Relaxed point defects in SrIn2O4 (Pnma)

Each is one defect in a periodic cell, named by the atoms that it adds and removes. Nearby atoms may have rearranged, and its site needn't be the most stable one. Unless it was free, the lattice is the bulk crystal's, which may come from another functional.

Ru in place of one In atom (In23O48RuSr12, charge -1), loosely relaxed in HSE06:
84
Lattice="0 -9.8275 0 -9.8514 0 0 0 0 -11.5309" pbc="T T T"
O -8.665 -7.361 -11.294
O -8.669 -4.095 -11.287
O -8.665 -0.828 -11.295
O -5.736 -7.367 -10.679
O -5.727 -4.094 -10.682
O -5.736 -0.822 -10.68
In -0.803 -7.376 -10.313
In -0.806 -4.095 -10.311
In -0.803 -0.813 -10.313
In -4.286 -9.008 -10.226
In -4.256 -5.738 -10.243
In -4.257 -2.451 -10.244
Sr -7.457 -5.741 -9.763
Sr -7.457 -2.447 -9.763
Sr -7.55 -9.008 -9.604
O -2.903 -7.372 -9.626
O -2.904 -4.094 -9.624
O -2.904 -0.818 -9.627
O -0.214 -9.009 -9.077
O -0.253 -5.73 -9.034
O -0.252 -2.46 -9.036
O -5.185 -9.009 -8.266
O -5.155 -5.733 -8.27
O -5.159 -2.455 -8.271
O -7.831 -7.339 -7.671
O -7.819 -4.094 -7.682
O -7.835 -0.848 -7.668
Sr -2.409 -9.009 -7.523
Sr -2.509 -5.74 -7.531
Sr -2.51 -2.449 -7.53
Ru -9.273 -9.009 -7.059
In -9.16 -5.764 -7.051
In -9.161 -2.426 -7.051
In -5.752 -7.376 -6.99
In -5.729 -4.094 -6.996
In -5.753 -0.813 -6.988
O -0.767 -7.39 -6.626
O -0.788 -4.094 -6.623
O -0.768 -0.8 -6.625
O -3.735 -7.364 -6.021
O -3.737 -4.094 -6.018
O -3.735 -0.825 -6.021
O -6.069 -9.008 -5.503
O -6.097 -5.727 -5.517
O -6.098 -2.462 -5.517
O -9.038 -9.009 -4.919
O -9.046 -5.716 -4.903
O -9.047 -2.472 -4.903
In -4.108 -9.008 -4.552
In -0.647 -7.394 -4.495
In -4.114 -5.737 -4.547
In -0.665 -4.095 -4.487
In -4.114 -2.45 -4.548
In -0.649 -0.795 -4.495
Sr -7.336 -7.381 -4.048
Sr -7.317 -4.094 -4.006
Sr -7.337 -0.807 -4.048
O -2.018 -5.739 -3.861
O -2.018 -2.451 -3.861
O -2.036 -9.008 -3.837
O -4.677 -7.369 -3.254
O -4.673 -4.093 -3.26
O -4.678 -0.82 -3.255
O -9.606 -7.374 -2.506
O -9.619 -4.095 -2.5
O -9.606 -0.816 -2.507
O -6.955 -9.008 -1.938
O -6.953 -5.728 -1.919
O -6.953 -2.461 -1.92
Sr -2.403 -7.374 -1.768
Sr -2.395 -4.096 -1.772
Sr -2.403 -0.813 -1.769
In -5.613 -7.374 -1.288
In -5.599 -4.094 -1.289
In -5.613 -0.815 -1.289
In -9.033 -9.009 -1.208
In -9.046 -5.735 -1.225
In -9.046 -2.455 -1.225
O -4.13 -5.731 -0.852
O -4.129 -2.458 -0.853
O -4.139 -9.007 -0.843
O -1.186 -9.008 -0.269
O -1.188 -5.733 -0.254
O -1.188 -2.456 -0.255

Hf in place of one Sr atom (HfIn24O48Sr11, charge +2), loosely relaxed in r2SCAN:
84
Lattice="0 -9.8275 0 -9.8514 0 0 0 0 -11.5309" pbc="T T T"
O -8.661 -4.095 -11.32
O -8.52 -7.597 -11.059
O -8.525 -0.608 -11.07
O -5.7 -4.095 -10.663
O -5.942 -7.579 -10.616
O -5.942 -0.613 -10.617
In -0.773 -7.389 -10.278
In -0.788 -4.096 -10.305
In -0.775 -0.801 -10.278
In -4.248 -9.009 -10.231
In -4.223 -5.721 -10.21
In -4.224 -2.468 -10.21
Hf -7.429 -9.013 -9.78
Sr -7.444 -5.705 -9.783
Sr -7.443 -2.487 -9.78
O -2.9 -7.395 -9.58
O -2.865 -4.095 -9.608
O -2.901 -0.795 -9.58
O -9.834 -9.01 -9.083
O -0.212 -5.735 -9.035
O -0.214 -2.456 -9.034
O -5.466 -9.008 -8.425
O -5.156 -5.739 -8.296
O -5.156 -2.451 -8.296
O -7.771 -7.498 -7.968
O -7.77 -0.689 -7.97
O -7.819 -4.095 -7.685
Sr -2.482 -9.009 -7.479
Sr -2.517 -5.732 -7.507
Sr -2.518 -2.459 -7.506
In -9.173 -5.731 -7.073
In -9.175 -2.46 -7.074
In -9.122 -9.009 -7.044
In -5.749 -7.376 -7.025
In -5.724 -4.096 -6.999
In -5.748 -0.812 -7.025
O -0.755 -7.383 -6.648
O -0.795 -4.096 -6.641
O -0.755 -0.806 -6.648
O -3.757 -7.394 -6.046
O -3.75 -4.096 -6.001
O -3.757 -0.795 -6.046
O -6.145 -9.009 -5.568
O -6.135 -5.749 -5.56
O -6.135 -2.44 -5.561
O -9.044 -9.008 -4.905
O -9.05 -5.749 -4.931
O -9.05 -2.44 -4.934
In -4.142 -9.009 -4.545
In -0.671 -7.371 -4.475
In -4.138 -5.741 -4.545
In -0.699 -4.094 -4.505
In -4.139 -2.448 -4.545
In -0.671 -0.818 -4.476
Sr -7.317 -7.374 -3.994
Sr -7.335 -4.093 -4.029
Sr -7.317 -0.815 -3.994
O -2.028 -9.008 -3.859
O -2.04 -5.741 -3.848
O -2.041 -2.447 -3.85
O -4.711 -7.371 -3.252
O -4.711 -0.817 -3.253
O -4.704 -4.095 -3.233
O -9.606 -7.37 -2.46
O -9.643 -4.09 -2.536
O -9.607 -0.817 -2.462
O -6.972 -9.008 -1.95
O -6.975 -5.744 -1.875
O -6.974 -2.445 -1.876
Sr -2.414 -7.384 -1.756
Sr -2.412 -4.093 -1.759
Sr -2.414 -0.806 -1.756
In -5.642 -7.398 -1.26
In -9.052 -5.706 -1.257
In -5.621 -4.095 -1.267
In -5.642 -0.791 -1.261
In -9.028 -9.008 -1.197
In -9.049 -2.474 -1.249
O -4.149 -9.009 -0.828
O -4.168 -5.792 -0.789
O -4.168 -2.396 -0.789
O -1.171 -9.009 -0.216
O -1.133 -5.771 -0.235
O -1.135 -2.42 -0.233

Hf in place of one Sr atom (HfIn24O48Sr11, charge +3, atomic moments summing to 0.9 μB), loosely relaxed in r2SCAN:
84
Lattice="0 -9.8275 0 -9.8514 0 0 0 0 -11.5309" pbc="T T T"
O -8.662 -4.075 -11.341
O -8.53 -7.559 -11.075
O -8.435 -0.517 -10.989
O -5.699 -4.083 -10.666
O -5.958 -7.576 -10.603
O -6.091 -0.552 -10.625
In -0.762 -7.378 -10.29
In -0.773 -4.095 -10.309
In -0.813 -0.81 -10.264
In -4.247 -8.977 -10.235
In -4.213 -5.713 -10.21
In -4.201 -2.504 -10.207
Sr -7.439 -5.677 -9.799
Hf -7.44 -8.919 -9.727
Sr -7.452 -2.486 -9.74
O -2.89 -7.397 -9.593
O -2.847 -4.099 -9.618
O -2.93 -0.79 -9.594
O -9.793 -9.025 -9.107
O -0.205 -5.734 -9.039
O -0.212 -2.445 -9.043
O -5.432 -9.017 -8.435
O -5.144 -5.736 -8.306
O -5.15 -2.445 -8.318
O -7.754 -7.508 -7.994
O -7.763 -0.691 -7.939
O -7.822 -4.094 -7.688
Sr -2.494 -9.01 -7.48
Sr -2.516 -5.736 -7.508
Sr -2.525 -2.458 -7.495
In -9.178 -5.727 -7.08
In -9.181 -2.457 -7.068
In -9.116 -9.027 -7.03
In -5.732 -7.372 -7.028
In -5.72 -4.095 -7.005
In -5.745 -0.818 -7.023
O -0.74 -7.402 -6.674
O -0.758 -0.803 -6.657
O -0.8 -4.092 -6.647
O -3.751 -7.394 -6.051
O -3.755 -4.096 -5.996
O -3.758 -0.794 -6.044
O -6.15 -9.002 -5.592
O -6.134 -5.757 -5.575
O -6.137 -2.446 -5.571
O -9.048 -9.013 -4.9
O -9.06 -5.76 -4.949
O -9.064 -2.437 -4.928
In -4.142 -9.004 -4.555
In -0.678 -7.373 -4.486
In -4.145 -5.742 -4.542
In -0.721 -4.101 -4.518
In -4.143 -2.453 -4.547
In -0.679 -0.819 -4.474
Sr -7.342 -4.102 -4.057
Sr -7.318 -7.373 -4.005
Sr -7.319 -0.815 -4.015
O -2.026 -9.011 -3.858
O -2.052 -5.749 -3.857
O -2.045 -2.445 -3.845
O -4.712 -0.814 -3.266
O -4.717 -7.376 -3.25
O -4.716 -4.092 -3.22
O -9.665 -4.118 -2.559
O -9.62 -7.364 -2.465
O -9.594 -0.816 -2.437
O -6.975 -9.008 -1.955
O -6.988 -5.74 -1.875
O -6.99 -2.432 -1.869
Sr -2.423 -7.384 -1.759
Sr -2.43 -4.098 -1.759
Sr -2.412 -0.804 -1.762
In -5.663 -7.388 -1.254
In -9.057 -5.714 -1.258
In -5.648 -4.09 -1.265
In -9.067 -2.522 -1.313
In -5.647 -0.787 -1.299
In -9.021 -8.981 -1.216
O -4.171 -9.023 -0.811
O -4.181 -5.8 -0.778
O -4.189 -2.358 -0.768
O -1.146 -9.037 -0.2
O -1.137 -5.769 -0.239
O -1.11 -2.394 -0.233

Hf in place of one Sr atom (HfIn24O48Sr11, charge +3, atomic moments summing to 0.9 μB), loosely relaxed in HSE06:
84
Lattice="0 -9.8275 0 -9.8514 0 0 0 0 -11.5309" pbc="T T T"
O -8.666 -4.077 -11.341
O -8.528 -7.566 -11.06
O -8.358 -0.513 -11.008
O -5.688 -4.095 -10.675
O -6.209 -0.539 -10.686
O -5.947 -7.564 -10.608
In -0.756 -7.386 -10.282
In -0.765 -4.097 -10.309
In -0.849 -0.809 -10.256
In -4.254 -8.966 -10.218
In -4.212 -5.726 -10.212
In -4.185 -2.542 -10.205
Sr -7.436 -5.672 -9.795
Hf -7.451 -8.891 -9.72
Sr -7.453 -2.475 -9.735
O -2.888 -7.394 -9.598
O -2.843 -4.113 -9.625
O -2.962 -0.799 -9.608
O -9.841 -9.034 -9.11
O -0.208 -5.731 -9.039
O -0.218 -2.437 -9.05
O -5.45 -9.023 -8.442
O -5.15 -5.735 -8.302
O -5.173 -2.444 -8.327
O -7.761 -7.519 -7.997
O -7.779 -0.688 -7.907
O -7.832 -4.089 -7.671
Sr -2.5 -9.006 -7.456
Sr -2.52 -5.731 -7.495
Sr -2.533 -2.458 -7.475
In -9.194 -5.716 -7.079
In -9.193 -2.451 -7.065
In -9.145 -9.021 -7.046
In -5.736 -7.373 -7.028
In -5.723 -4.094 -7.003
In -5.754 -0.814 -7.021
O -0.744 -7.388 -6.659
O -0.803 -4.083 -6.64
O -0.77 -0.809 -6.644
O -3.763 -7.393 -6.045
O -3.764 -4.091 -5.995
O -3.775 -0.795 -6.045
O -6.129 -8.995 -5.581
O -6.121 -5.75 -5.568
O -6.123 -2.447 -5.567
O -9.059 -5.753 -4.952
O -9.053 -9.01 -4.913
O -9.065 -2.436 -4.93
In -4.14 -9.003 -4.546
In -0.667 -7.371 -4.485
In -4.139 -5.742 -4.537
In -0.713 -4.098 -4.514
In -4.141 -2.449 -4.541
In -0.67 -0.816 -4.473
Sr -7.34 -4.099 -4.065
Sr -7.312 -7.372 -4.013
Sr -7.32 -0.811 -4.03
O -2.018 -9.01 -3.862
O -2.039 -5.746 -3.861
O -2.036 -2.446 -3.847
O -4.701 -0.814 -3.264
O -4.694 -7.374 -3.245
O -4.691 -4.092 -3.22
O -9.657 -4.122 -2.559
O -9.604 -7.368 -2.465
O -9.579 -0.815 -2.441
O -6.963 -8.996 -1.972
O -6.979 -5.745 -1.861
O -6.982 -2.445 -1.881
Sr -2.413 -7.39 -1.757
Sr -2.431 -4.105 -1.77
Sr -2.41 -0.811 -1.759
In -5.646 -7.392 -1.261
In -9.054 -5.711 -1.265
In -5.642 -4.094 -1.275
In -9.067 -2.527 -1.324
In -5.648 -0.79 -1.311
In -8.999 -8.981 -1.224
O -4.179 -9.034 -0.786
O -4.175 -5.803 -0.782
O -4.201 -2.362 -0.76
O -1.105 -9.052 -0.208
O -1.119 -5.775 -0.239
O -1.102 -2.398 -0.23

Hf in place of one Sr atom (HfIn24O48Sr11, charge +2), loosely relaxed in HSE06:
84
Lattice="0 -9.8275 0 -9.8514 0 0 0 0 -11.5309" pbc="T T T"
O -8.666 -4.095 -11.339
O -8.539 -7.644 -10.977
O -8.539 -0.537 -10.973
O -5.696 -4.095 -10.676
O -5.946 -7.607 -10.634
O -5.948 -0.578 -10.634
In -0.786 -7.393 -10.265
In -0.772 -4.095 -10.306
In -0.786 -0.795 -10.265
In -4.227 -9.009 -10.237
In -4.212 -5.704 -10.215
In -4.21 -2.489 -10.213
Hf -7.366 -9.007 -9.832
Sr -7.445 -5.719 -9.788
Sr -7.445 -2.467 -9.791
O -2.925 -7.362 -9.624
O -2.858 -4.096 -9.632
O -2.925 -0.829 -9.624
O -0.335 -9.007 -8.962
O -0.218 -5.729 -9.035
O -0.218 -2.46 -9.035
O -5.316 -9.007 -8.373
O -5.165 -5.734 -8.306
O -5.167 -2.455 -8.307
O -7.765 -7.534 -7.986
O -7.765 -0.654 -7.986
O -7.83 -4.095 -7.669
Sr -2.493 -9.009 -7.498
Sr -2.524 -5.737 -7.497
Sr -2.524 -2.453 -7.496
In -9.151 -9.009 -7.08
In -9.189 -5.729 -7.073
In -9.188 -2.462 -7.073
In -5.738 -7.383 -7.031
In -5.723 -4.095 -7.007
In -5.738 -0.806 -7.032
O -0.756 -7.357 -6.624
O -0.801 -4.095 -6.63
O -0.754 -0.834 -6.624
O -3.759 -7.38 -6.03
O -3.759 -4.094 -5.994
O -3.759 -0.809 -6.03
O -6.126 -9.008 -5.564
O -6.122 -5.75 -5.569
O -6.122 -2.44 -5.57
O -9.044 -9.009 -4.934
O -9.045 -5.748 -4.935
O -9.045 -2.444 -4.934
In -4.128 -9.008 -4.553
In -0.659 -7.373 -4.475
In -4.135 -5.743 -4.541
In -0.706 -4.095 -4.508
In -4.135 -2.447 -4.542
In -0.658 -0.817 -4.474
Sr -7.333 -4.095 -4.072
Sr -7.31 -7.38 -4.006
Sr -7.309 -0.809 -4.007
O -2.009 -9.009 -3.855
O -2.031 -5.74 -3.844
O -2.031 -2.45 -3.843
O -4.702 -7.373 -3.257
O -4.702 -0.817 -3.257
O -4.698 -4.094 -3.227
O -9.637 -4.098 -2.557
O -9.578 -7.377 -2.453
O -9.577 -0.815 -2.453
O -6.966 -9.009 -1.929
O -6.975 -5.752 -1.851
Sr -2.432 -4.096 -1.762
O -6.977 -2.439 -1.85
Sr -2.403 -7.385 -1.75
Sr -2.404 -0.806 -1.75
In -5.623 -7.401 -1.269
In -9.062 -5.694 -1.287
In -5.639 -4.095 -1.273
In -9.065 -2.501 -1.29
In -5.624 -0.789 -1.268
In -9.021 -9.009 -1.177
O -4.142 -9.009 -0.828
O -4.175 -5.797 -0.787
O -4.176 -2.392 -0.785
O -1.152 -9.01 -0.231
O -1.11 -5.774 -0.238
O -1.11 -2.417 -0.238

Hf in place of one Sr atom (HfIn24O48Sr11, charge +1, atomic moments summing to 0.7 μB), loosely relaxed in HSE06:
84
Lattice="0 -9.8275 0 -9.8514 0 0 0 0 -11.5309" pbc="T T T"
O -8.663 -4.095 -11.326
O -8.53 -7.651 -10.97
O -8.532 -0.544 -10.973
O -5.702 -4.095 -10.675
O -5.935 -7.603 -10.627
O -5.941 -0.576 -10.631
In -0.785 -7.397 -10.263
In -0.776 -4.096 -10.301
In -0.785 -0.795 -10.263
In -4.205 -9.01 -10.242
In -4.215 -5.71 -10.215
In -4.209 -2.49 -10.214
Hf -7.349 -9.01 -9.827
Sr -7.448 -5.722 -9.784
Sr -7.447 -2.466 -9.787
O -2.918 -7.36 -9.619
O -2.859 -4.1 -9.615
O -2.919 -0.836 -9.619
O -0.358 -9.009 -8.957
O -0.21 -5.733 -9.033
O -0.21 -2.46 -9.032
O -5.28 -9.008 -8.367
O -5.173 -5.737 -8.306
O -5.175 -2.452 -8.309
O -7.752 -7.557 -8.018
O -7.752 -0.628 -8.023
O -7.826 -4.094 -7.68
Sr -2.499 -9.008 -7.495
Sr -2.521 -5.735 -7.502
Sr -2.521 -2.454 -7.5
In -9.156 -9.008 -7.091
In -9.185 -5.725 -7.069
In -9.186 -2.466 -7.069
In -5.742 -7.382 -7.031
In -5.728 -4.094 -7.008
In -5.741 -0.807 -7.032
O -0.758 -7.355 -6.623
O -0.806 -4.095 -6.628
O -0.757 -0.836 -6.623
O -3.759 -7.378 -6.032
O -3.761 -4.094 -6.006
O -3.759 -0.81 -6.033
O -6.127 -9.009 -5.564
O -6.128 -5.751 -5.562
O -6.129 -2.438 -5.563
O -9.04 -9.008 -4.94
O -9.045 -5.744 -4.93
O -9.046 -2.445 -4.93
In -4.13 -9.008 -4.549
In -0.663 -7.374 -4.473
In -4.137 -5.742 -4.543
In -0.711 -4.095 -4.503
In -4.137 -2.446 -4.544
In -0.663 -0.815 -4.473
Sr -7.335 -4.095 -4.058
Sr -7.314 -7.379 -4.005
Sr -7.314 -0.81 -4.006
O -2.02 -9.008 -3.85
O -2.038 -5.74 -3.838
O -2.038 -2.449 -3.838
O -4.707 -7.373 -3.255
O -4.708 -0.816 -3.255
O -4.703 -4.094 -3.233
O -9.64 -4.093 -2.553
O -9.583 -7.377 -2.456
O -9.583 -0.811 -2.457
O -6.97 -9.006 -1.935
O -6.977 -5.75 -1.861
O -6.978 -2.436 -1.859
Sr -2.402 -7.384 -1.751
Sr -2.429 -4.096 -1.758
Sr -2.402 -0.807 -1.751
In -5.626 -7.4 -1.271
In -9.06 -5.693 -1.284
In -5.64 -4.094 -1.274
In -9.061 -2.495 -1.283
In -5.626 -0.788 -1.272
In -9.02 -9.009 -1.175
O -4.138 -9.01 -0.832
O -4.172 -5.793 -0.791
O -4.174 -2.398 -0.79
O -1.152 -9.008 -0.236
O -1.111 -5.773 -0.238
O -1.113 -2.418 -0.238

V in place of one Sr atom (In24O48Sr11V, charge +3), loosely relaxed in r2SCAN:
84
Lattice="0 -9.8275 0 -9.8514 0 0 0 0 -11.5309" pbc="T T T"
O -8.615 -4.142 -11.303
O -8.531 -0.694 -11.225
O -8.537 -7.914 -10.952
O -5.988 -0.667 -10.736
O -6.084 -7.879 -10.634
O -5.702 -4.122 -10.632
V -7.395 -9.271 -10.376
In -0.839 -7.413 -10.252
In -0.721 -4.117 -10.276
In -0.827 -0.805 -10.251
In -4.237 -9.025 -10.182
In -4.17 -5.652 -10.186
In -4.214 -2.503 -10.224
O -2.953 -7.332 -9.653
Sr -7.454 -5.926 -9.69
Sr -7.446 -2.548 -9.735
O -2.817 -4.073 -9.579
O -2.947 -0.877 -9.632
O -0.157 -5.769 -9.032
O -0.098 -2.431 -9.03
O -0.541 -9.014 -8.933
O -7.638 -9.745 -8.764
O -5.194 -5.753 -8.315
O -5.234 -2.416 -8.322
O -4.894 -8.997 -8.165
O -7.827 -4.038 -7.646
O -7.811 -7.256 -7.515
Sr -2.54 -5.754 -7.47
Sr -2.514 -2.454 -7.512
Sr -2.5 -8.992 -7.442
In -9.177 -8.866 -7.174
In -5.721 -7.389 -6.988
In -9.174 -5.709 -6.99
In -5.733 -4.1 -6.984
In -9.262 -2.579 -6.999
In -5.52 -0.786 -6.986
O -0.633 -0.829 -6.684
O -0.812 -7.318 -6.602
O -0.849 -4.118 -6.606
O -3.759 -4.08 -6.009
O -3.747 -7.358 -5.948
O -3.617 -0.848 -5.946
O -6.107 -9.07 -5.573
O -6.118 -2.39 -5.596
O -6.103 -5.713 -5.515
O -9.058 -9.001 -4.97
O -9.058 -2.473 -4.901
O -9.081 -5.702 -4.845
In -4.105 -9.004 -4.511
In -0.695 -7.362 -4.47
In -4.138 -5.737 -4.505
In -4.112 -2.479 -4.516
In -0.677 -0.811 -4.512
In -0.728 -4.105 -4.442
Sr -7.326 -7.374 -4.063
Sr -7.322 -4.083 -4.02
Sr -7.338 -0.814 -4.037
O -2.006 -9.015 -3.814
O -2.057 -5.739 -3.777
O -2.03 -2.454 -3.818
O -4.694 -0.828 -3.268
O -4.729 -7.395 -3.227
O -4.711 -4.101 -3.202
O -9.611 -7.342 -2.469
O -9.67 -4.062 -2.498
O -9.625 -0.861 -2.506
O -7.006 -9.05 -1.916
O -6.974 -2.477 -1.888
O -6.991 -5.798 -1.838
Sr -2.394 -0.84 -1.754
Sr -2.436 -7.399 -1.737
Sr -2.42 -4.111 -1.714
In -5.598 -0.845 -1.35
In -9.116 -9.025 -1.335
In -5.643 -7.452 -1.28
In -9.067 -5.663 -1.297
In -5.653 -4.136 -1.244
In -9.036 -2.48 -1.237
O -4.155 -9.047 -0.795
O -4.17 -2.447 -0.796
O -4.217 -5.838 -0.75
O -1.153 -9.034 -0.238
O -1.097 -5.808 -0.213
O -1.103 -2.435 -0.185

V in place of one Sr atom (In24O48Sr11V, charge +1, atomic moments summing to 1.8 μB), loosely relaxed in r2SCAN:
84
Lattice="0 -9.8275 0 -9.8514 0 0 0 0 -11.5309" pbc="T T T"
O -8.623 -4.094 -11.287
O -8.582 -7.567 -11.226
O -8.579 -0.618 -11.225
V -7.337 -9.007 -10.731
O -5.961 -7.602 -10.7
O -5.958 -0.591 -10.699
O -5.715 -4.095 -10.641
In -0.809 -7.396 -10.278
In -0.748 -4.095 -10.28
In -0.809 -0.792 -10.278
In -4.266 -9.009 -10.188
In -4.21 -5.689 -10.208
In -4.212 -2.498 -10.208
O -2.932 -7.341 -9.657
Sr -7.457 -5.801 -9.684
Sr -7.457 -2.388 -9.683
O -2.931 -0.848 -9.656
O -2.842 -4.094 -9.6
O -0.408 -9.008 -8.972
O -0.182 -5.754 -9.038
O -0.181 -2.434 -9.04
O -5.166 -5.747 -8.303
O -5.166 -2.443 -8.301
O -4.973 -9.008 -8.185
O -7.81 -4.095 -7.673
O -7.804 -7.327 -7.596
O -7.804 -0.862 -7.594
Sr -2.499 -9.008 -7.486
Sr -2.505 -5.743 -7.501
Sr -2.506 -2.447 -7.501
In -9.102 -9.009 -7.141
In -5.721 -7.39 -6.999
In -9.162 -5.728 -7.019
In -5.728 -4.095 -6.987
In -9.162 -2.46 -7.019
In -5.72 -0.799 -6.999
O -0.784 -7.356 -6.634
O -0.794 -4.095 -6.625
O -0.785 -0.834 -6.634
O -3.722 -7.353 -5.982
O -3.735 -4.095 -6.015
O -3.722 -0.836 -5.983
O -6.101 -9.009 -5.51
O -6.102 -5.725 -5.519
O -6.102 -2.465 -5.519
O -9.072 -9.01 -4.917
O -9.065 -5.718 -4.876
O -9.065 -2.472 -4.877
In -4.114 -9.009 -4.548
In -0.698 -7.37 -4.51
In -4.123 -5.725 -4.537
In -0.694 -4.096 -4.471
In -4.124 -2.464 -4.537
In -0.699 -0.821 -4.511
Sr -7.34 -7.369 -4.063
Sr -7.34 -0.821 -4.062
Sr -7.328 -4.095 -4.013
O -2.026 -9.01 -3.813
O -2.043 -5.728 -3.817
O -2.044 -2.463 -3.817
O -4.682 -7.373 -3.25
O -4.687 -4.095 -3.206
O -4.682 -0.817 -3.249
O -9.645 -7.319 -2.509
O -9.645 -4.095 -2.488
O -9.645 -0.871 -2.509
O -7.006 -9.009 -1.914
O -6.97 -5.746 -1.893
O -6.97 -2.444 -1.893
Sr -2.417 -7.366 -1.758
Sr -2.417 -0.825 -1.758
Sr -2.398 -4.095 -1.743
In -9.174 -9.009 -1.382
In -5.596 -7.373 -1.33
In -5.596 -0.817 -1.328
In -9.038 -5.71 -1.23
In -5.634 -4.095 -1.25
In -9.038 -2.479 -1.231
O -4.152 -9.008 -0.818
O -4.166 -5.768 -0.788
O -4.166 -2.422 -0.789
O -1.192 -9.01 -0.261
O -1.129 -5.765 -0.224
O -1.128 -2.426 -0.223

V in place of one Sr atom (In24O48Sr11V, charge -1, atomic moments summing to 1.9 μB), loosely relaxed in r2SCAN:
84
Lattice="0 -9.8275 0 -9.8514 0 0 0 0 -11.5309" pbc="T T T"
O -8.613 -7.487 -11.258
O -8.637 -4.104 -11.275
O -8.654 -0.743 -11.258
O -5.846 -7.475 -10.69
O -5.894 -0.646 -10.705
V -7.361 -9.005 -10.561
O -5.72 -4.084 -10.649
In -0.801 -7.394 -10.296
In -0.762 -4.101 -10.284
In -0.803 -0.809 -10.293
In -4.289 -8.994 -10.209
In -4.233 -5.714 -10.228
In -4.226 -2.473 -10.228
Sr -7.443 -5.819 -9.704
Sr -7.47 -2.372 -9.707
O -2.913 -7.345 -9.637
O -2.859 -4.095 -9.598
O -2.924 -0.835 -9.642
O -0.367 -9.012 -8.985
O -0.197 -5.756 -9.026
O -0.209 -2.45 -9.017
O -5.146 -5.735 -8.282
O -5.156 -2.438 -8.294
O -4.974 -9.005 -8.181
O -7.809 -4.097 -7.669
O -7.801 -7.315 -7.569
O -7.801 -0.882 -7.563
Sr -2.488 -9.005 -7.5
Sr -2.509 -5.738 -7.522
Sr -2.511 -2.45 -7.52
In -9.077 -9.012 -7.151
In -5.715 -7.384 -7.005
In -9.164 -5.724 -7.015
In -5.73 -4.09 -6.987
In -9.167 -2.47 -7.015
In -5.716 -0.796 -7.002
O -0.789 -7.352 -6.626
O -0.804 -4.099 -6.614
O -0.792 -0.84 -6.629
O -3.718 -7.35 -5.987
O -3.73 -4.093 -6.021
O -3.717 -0.832 -5.988
O -6.099 -9.005 -5.507
O -6.101 -5.719 -5.507
O -6.101 -2.466 -5.508
O -9.06 -9.011 -4.931
O -9.06 -5.716 -4.873
O -9.063 -2.478 -4.875
In -4.118 -9.005 -4.541
In -0.692 -7.378 -4.502
In -4.121 -5.725 -4.535
In -0.695 -4.098 -4.459
In -4.12 -2.461 -4.539
In -0.697 -0.816 -4.507
Sr -7.344 -0.818 -4.054
Sr -7.34 -7.372 -4.049
Sr -7.328 -4.094 -3.999
O -2.035 -9.01 -3.82
O -2.043 -5.73 -3.811
O -2.045 -2.463 -3.814
O -4.689 -0.819 -3.256
O -4.69 -7.367 -3.247
O -4.691 -4.092 -3.222
O -9.642 -7.355 -2.508
O -9.645 -4.097 -2.482
O -9.649 -0.853 -2.519
O -6.991 -9.006 -1.965
O -6.971 -5.738 -1.929
O -6.974 -2.447 -1.93
Sr -2.418 -7.374 -1.753
Sr -2.416 -0.821 -1.755
Sr -2.413 -4.096 -1.738
In -9.129 -9.028 -1.317
In -5.608 -7.376 -1.304
In -5.643 -4.093 -1.256
In -5.614 -0.808 -1.325
In -9.037 -5.73 -1.222
In -9.042 -2.466 -1.215
O -4.133 -9.016 -0.852
O -4.15 -5.748 -0.819
O -4.162 -2.427 -0.817
O -1.203 -9.01 -0.267
O -1.152 -5.756 -0.238
O -1.166 -2.45 -0.238

V in place of one Sr atom (In24O48Sr11V, atomic moments summing to 2.6 μB), loosely relaxed in r2SCAN:
84
Lattice="0 -9.8275 0 -9.8514 0 0 0 0 -11.5309" pbc="T T T"
O -8.652 -7.453 -11.262
O -8.637 -4.088 -11.278
O -8.597 -0.694 -11.264
O -5.895 -7.549 -10.701
O -5.721 -4.107 -10.651
O -5.828 -0.728 -10.689
V -7.333 -9.018 -10.596
In -0.801 -7.381 -10.292
In -0.768 -4.088 -10.286
In -0.799 -0.798 -10.294
In -4.279 -9.027 -10.204
In -4.238 -5.72 -10.226
In -4.238 -2.478 -10.226
O -2.928 -7.351 -9.651
Sr -7.47 -5.815 -9.707
Sr -7.444 -2.371 -9.701
O -2.868 -4.097 -9.611
O -2.915 -0.851 -9.644
O -0.378 -9.007 -8.985
O -0.21 -5.737 -9.02
O -0.197 -2.436 -9.028
O -5.161 -5.749 -8.292
O -5.149 -2.453 -8.279
O -4.982 -9.011 -8.182
O -7.813 -4.094 -7.667
O -7.809 -7.312 -7.569
O -7.806 -0.872 -7.571
Sr -2.494 -9.009 -7.499
Sr -2.511 -5.735 -7.521
Sr -2.511 -2.452 -7.518
In -9.089 -9.006 -7.146
In -5.722 -7.389 -6.999
In -9.17 -5.719 -7.012
In -5.732 -4.097 -6.983
In -9.166 -2.464 -7.014
In -5.719 -0.804 -6.999
O -0.79 -7.351 -6.632
O -0.801 -4.091 -6.615
O -0.789 -0.835 -6.63
O -3.721 -7.353 -5.988
O -3.733 -4.096 -6.016
O -3.72 -0.835 -5.983
O -6.101 -9.01 -5.51
O -6.102 -5.723 -5.513
O -6.102 -2.467 -5.51
O -9.066 -9.007 -4.927
O -9.066 -5.713 -4.872
O -9.065 -2.472 -4.871
In -4.117 -9.009 -4.544
In -0.694 -7.373 -4.508
In -4.12 -5.726 -4.54
In -0.692 -4.093 -4.46
In -4.121 -2.463 -4.537
In -0.691 -0.812 -4.504
Sr -7.345 -7.369 -4.052
Sr -7.328 -4.094 -3.997
Sr -7.341 -0.817 -4.045
O -2.031 -9.008 -3.824
O -2.041 -5.727 -3.818
O -2.04 -2.458 -3.817
O -4.69 -7.368 -3.257
O -4.69 -0.82 -3.25
O -4.69 -4.097 -3.222
O -9.648 -7.335 -2.514
O -9.641 -4.091 -2.478
O -9.64 -0.84 -2.506
O -6.988 -9.007 -1.956
O -6.967 -5.74 -1.915
O -6.965 -2.452 -1.915
Sr -2.418 -7.37 -1.753
Sr -2.418 -0.82 -1.756
Sr -2.412 -4.092 -1.737
In -9.128 -8.993 -1.322
In -5.609 -7.384 -1.325
In -5.635 -4.097 -1.257
In -5.606 -0.812 -1.31
In -9.039 -5.723 -1.214
In -9.032 -2.459 -1.219
O -4.138 -9.006 -0.844
O -4.167 -5.766 -0.812
O -4.152 -2.442 -0.819
O -1.197 -9.012 -0.261
O -1.162 -5.74 -0.235
O -1.146 -2.431 -0.233
